Relaxed structures: R-3m Ba2NF(0001) on R-3m NiCl2(0001)

6 cells of Ba2NF(0001) on 8 of NiCl2(0001), with [1-100] along [2-1-10]; the film is strained by +0.1% and +0.1% in the plane and +0.0% along its normal. The learned potential PET-MAD placed the film on the substrate, for up to three pairs of terminations. DFT then relaxed up to 6 Å on each side of the interface, with the rest of the substrate held and the rest of the film rigid, and the same atoms of each slab alone.

The interface (48 Ba, 64 Cl, 24 F, 24 N and 32 Ni atoms), relaxed in r2SCAN+rVV10:
192
Lattice="6.8919 0 0 0 11.937 0 0 0 61.44" pbc="T T F"
Cl 0 1.99 6.843
Cl 3.446 1.99 6.843
Cl 1.723 4.974 6.843
Cl 5.169 4.974 6.843
Cl 0 7.958 6.843
Cl 3.446 7.958 6.843
Cl 1.723 10.942 6.843
Cl 5.169 10.942 6.843
Ni 0 0 8.162
Ni 3.446 0 8.162
Ni 1.723 2.984 8.162
Ni 5.169 2.984 8.162
Ni 0 5.969 8.162
Ni 3.446 5.969 8.162
Ni 1.723 8.953 8.162
Ni 5.169 8.953 8.162
Cl 1.723 0.995 9.481
Cl 5.169 0.995 9.481
Cl 0 3.979 9.481
Cl 3.446 3.979 9.481
Cl 1.723 6.963 9.481
Cl 5.169 6.963 9.481
Cl 0 9.947 9.481
Cl 3.446 9.947 9.481
Cl 0 0 12.542
Cl 3.446 0 12.542
Cl 1.723 2.984 12.542
Cl 5.169 2.984 12.542
Cl 0 5.969 12.542
Cl 3.446 5.969 12.542
Cl 1.723 8.953 12.542
Cl 5.169 8.953 12.542
Ni 1.723 0.995 13.861
Ni 5.169 0.995 13.861
Ni 0 3.979 13.861
Ni 3.446 3.979 13.861
Ni 1.723 6.963 13.861
Ni 5.169 6.963 13.861
Ni 0 9.947 13.861
Ni 3.446 9.947 13.861
Cl 0 1.99 15.18
Cl 3.446 1.99 15.18
Cl 1.723 4.974 15.18
Cl 5.169 4.974 15.18
Cl 0 7.958 15.18
Cl 3.446 7.958 15.18
Cl 1.723 10.942 15.18
Cl 5.169 10.942 15.18
Cl 1.723 0.995 18.24
Cl 5.169 0.995 18.24
Cl 0 3.979 18.24
Cl 3.446 3.979 18.24
Cl 1.723 6.963 18.24
Cl 5.169 6.963 18.24
Cl 0 9.947 18.24
Cl 3.446 9.947 18.24
Ni 0 1.99 19.559
Ni 3.446 1.99 19.559
Ni 1.723 4.974 19.559
Ni 5.169 4.974 19.559
Ni 0 7.958 19.559
Ni 3.446 7.958 19.559
Ni 1.723 10.942 19.559
Ni 5.169 10.942 19.559
Cl 0 0 20.878
Cl 3.446 0 20.878
Cl 1.723 2.984 20.878
Cl 5.169 2.984 20.878
Cl 0 5.969 20.878
Cl 3.446 5.969 20.878
Cl 1.723 8.953 20.878
Cl 5.169 8.953 20.878
Cl 3.453 7.932 23.949
Cl 3.449 1.986 24.049
Cl 1.712 4.942 23.999
Cl 5.182 4.978 24.004
Cl 6.876 7.986 23.955
Cl 1.72 10.953 23.995
Cl 5.191 10.983 24.01
Cl 6.881 2.008 24.06
Ni 1.724 8.949 25.247
Ni 0.006 0.001 25.339
Ni 3.442 5.972 25.282
Ni 6.884 5.98 25.279
Ni 5.173 8.946 25.261
Ni 3.448 11.929 25.326
Ni 1.725 2.982 25.355
Ni 5.169 2.997 25.35
Cl 1.683 6.983 26.576
Cl 3.478 9.892 26.581
Cl 1.714 0.97 26.693
Cl 3.46 4.03 26.651
Cl 5.169 6.963 26.697
Cl 0.007 9.927 26.705
Cl 5.163 0.981 26.774
Cl 0.007 3.985 26.762
F 2.7 2.638 29.164
F 2.778 6.616 29.205
F 2.66 10.652 29.21
Ba 3.827 0.672 30.195
Ba 0.424 2.646 30.195
Ba 3.851 4.616 30.175
Ba 0.446 6.631 30.166
Ba 3.83 8.649 30.161
Ba 0.396 10.623 30.221
N 1.506 8.615 31.647
N 1.499 0.679 31.688
N 1.504 4.642 31.65
N 4.989 2.658 31.93
N 5.009 6.637 31.903
N 4.988 10.612 31.937
Ba 2.641 2.659 33.222
Ba 6.107 4.651 33.247
Ba 2.653 6.636 33.187
Ba 2.65 10.611 33.213
Ba 6.099 0.668 33.273
Ba 6.104 8.618 33.252
F 3.814 0.667 35.034
F 0.368 2.657 35.034
F 3.814 4.646 35.034
F 0.368 6.636 35.034
F 3.814 8.626 35.034
F 0.368 10.615 35.034
Ba 1.517 0.667 36.816
Ba 4.963 2.657 36.816
Ba 1.517 4.646 36.816
Ba 4.963 6.636 36.816
Ba 1.517 8.626 36.816
Ba 4.963 10.615 36.816
N 6.111 0.667 38.317
N 2.666 2.657 38.317
N 6.111 4.646 38.317
N 2.666 6.636 38.317
N 6.111 8.626 38.317
N 2.666 10.615 38.317
Ba 3.814 0.667 39.819
Ba 0.368 2.657 39.819
Ba 3.814 4.646 39.819
Ba 0.368 6.636 39.819
Ba 3.814 8.626 39.819
Ba 0.368 10.615 39.819
F 1.517 0.667 41.6
F 4.963 2.657 41.6
F 1.517 4.646 41.6
F 4.963 6.636 41.6
F 1.517 8.626 41.6
F 4.963 10.615 41.6
Ba 6.111 0.667 43.382
Ba 2.666 2.657 43.382
Ba 6.111 4.646 43.382
Ba 2.666 6.636 43.382
Ba 6.111 8.626 43.382
Ba 2.666 10.615 43.382
N 3.814 0.667 44.884
N 0.368 2.657 44.884
N 3.814 4.646 44.884
N 0.368 6.636 44.884
N 3.814 8.626 44.884
N 0.368 10.615 44.884
Ba 1.517 0.667 46.385
Ba 4.963 2.657 46.385
Ba 1.517 4.646 46.385
Ba 4.963 6.636 46.385
Ba 1.517 8.626 46.385
Ba 4.963 10.615 46.385
F 6.111 0.667 48.167
F 2.666 2.657 48.167
F 6.111 4.646 48.167
F 2.666 6.636 48.167
F 6.111 8.626 48.167
F 2.666 10.615 48.167
Ba 0.4 2.658 50.026
Ba 0.4 6.637 50.026
Ba 0.4 10.616 50.026
Ba 3.781 0.672 50.066
Ba 3.781 4.652 50.066
Ba 3.781 8.631 50.066
N 1.519 0.661 51.413
N 1.519 4.64 51.413
N 1.519 8.619 51.413
N 4.97 2.662 51.636
N 4.97 6.641 51.636
N 4.97 10.62 51.636
Ba 6.077 0.668 53.025
Ba 6.077 4.647 53.025
Ba 6.077 8.626 53.025
Ba 2.748 2.659 53.13
Ba 2.748 6.638 53.13
Ba 2.748 10.617 53.13
F 3.843 0.667 54.39
F 3.843 4.646 54.39
F 3.843 8.626 54.39

The strained slab of R-3m Ba2NF(0001) alone (48 Ba, 24 F and 24 N atoms), relaxed in r2SCAN+rVV10:
96
Lattice="6.8919 0 0 0 11.937 0 0 0 40.32" pbc="T T F"
F 2.661 2.655 7.474
F 2.661 6.634 7.474
F 2.661 10.613 7.474
Ba 3.775 0.665 8.722
Ba 3.775 4.644 8.722
Ba 3.775 8.623 8.722
Ba 0.432 2.654 8.818
Ba 0.432 6.633 8.818
Ba 0.432 10.612 8.818
N 1.532 0.666 10.183
N 1.532 4.645 10.183
N 1.532 8.624 10.183
N 4.969 2.657 10.424
N 4.969 6.636 10.424
N 4.969 10.615 10.424
Ba 6.108 0.665 11.813
Ba 2.718 2.655 11.78
Ba 6.108 4.644 11.813
Ba 2.718 6.634 11.78
Ba 6.108 8.623 11.813
Ba 2.718 10.613 11.78
F 3.834 0.664 13.591
F 0.388 2.654 13.591
F 3.834 4.643 13.591
F 0.388 6.633 13.591
F 3.834 8.622 13.591
F 0.388 10.612 13.591
Ba 1.536 0.664 15.373
Ba 4.982 2.654 15.373
Ba 1.536 4.643 15.373
Ba 4.982 6.633 15.373
Ba 1.536 8.622 15.373
Ba 4.982 10.612 15.373
N 6.131 0.664 16.875
N 2.685 2.654 16.875
N 6.131 4.643 16.875
N 2.685 6.633 16.875
N 6.131 8.622 16.875
N 2.685 10.612 16.875
Ba 3.834 0.664 18.376
Ba 0.388 2.654 18.376
Ba 3.834 4.643 18.376
Ba 0.388 6.633 18.376
Ba 3.834 8.622 18.376
Ba 0.388 10.612 18.376
F 1.536 0.664 20.158
F 4.982 2.654 20.158
F 1.536 4.643 20.158
F 4.982 6.633 20.158
F 1.536 8.622 20.158
F 4.982 10.612 20.158
Ba 6.131 0.664 21.939
Ba 2.685 2.654 21.939
Ba 6.131 4.643 21.939
Ba 2.685 6.633 21.939
Ba 6.131 8.622 21.939
Ba 2.685 10.612 21.939
N 3.834 0.664 23.441
N 0.388 2.654 23.441
N 3.834 4.643 23.441
N 0.388 6.633 23.441
N 3.834 8.622 23.441
N 0.388 10.612 23.441
Ba 1.536 0.664 24.942
Ba 4.982 2.654 24.942
Ba 1.536 4.643 24.942
Ba 4.982 6.633 24.942
Ba 1.536 8.622 24.942
Ba 4.982 10.612 24.942
F 6.131 0.664 26.724
F 2.685 2.654 26.724
F 6.131 4.643 26.724
F 2.685 6.633 26.724
F 6.131 8.622 26.724
F 2.685 10.612 26.724
Ba 3.8 0.669 28.624
Ba 0.42 2.655 28.584
Ba 3.8 4.648 28.624
Ba 0.42 6.634 28.584
Ba 3.8 8.627 28.624
Ba 0.42 10.613 28.584
N 1.539 0.657 29.97
N 1.539 4.636 29.97
N 1.539 8.616 29.97
N 4.99 2.659 30.194
N 4.99 6.638 30.194
N 4.99 10.617 30.194
Ba 6.097 0.664 31.582
Ba 6.097 4.643 31.582
Ba 6.097 8.622 31.582
Ba 2.767 2.656 31.688
Ba 2.767 6.635 31.688
Ba 2.767 10.614 31.688
F 3.862 0.664 32.948
F 3.862 4.643 32.948
F 3.862 8.622 32.948
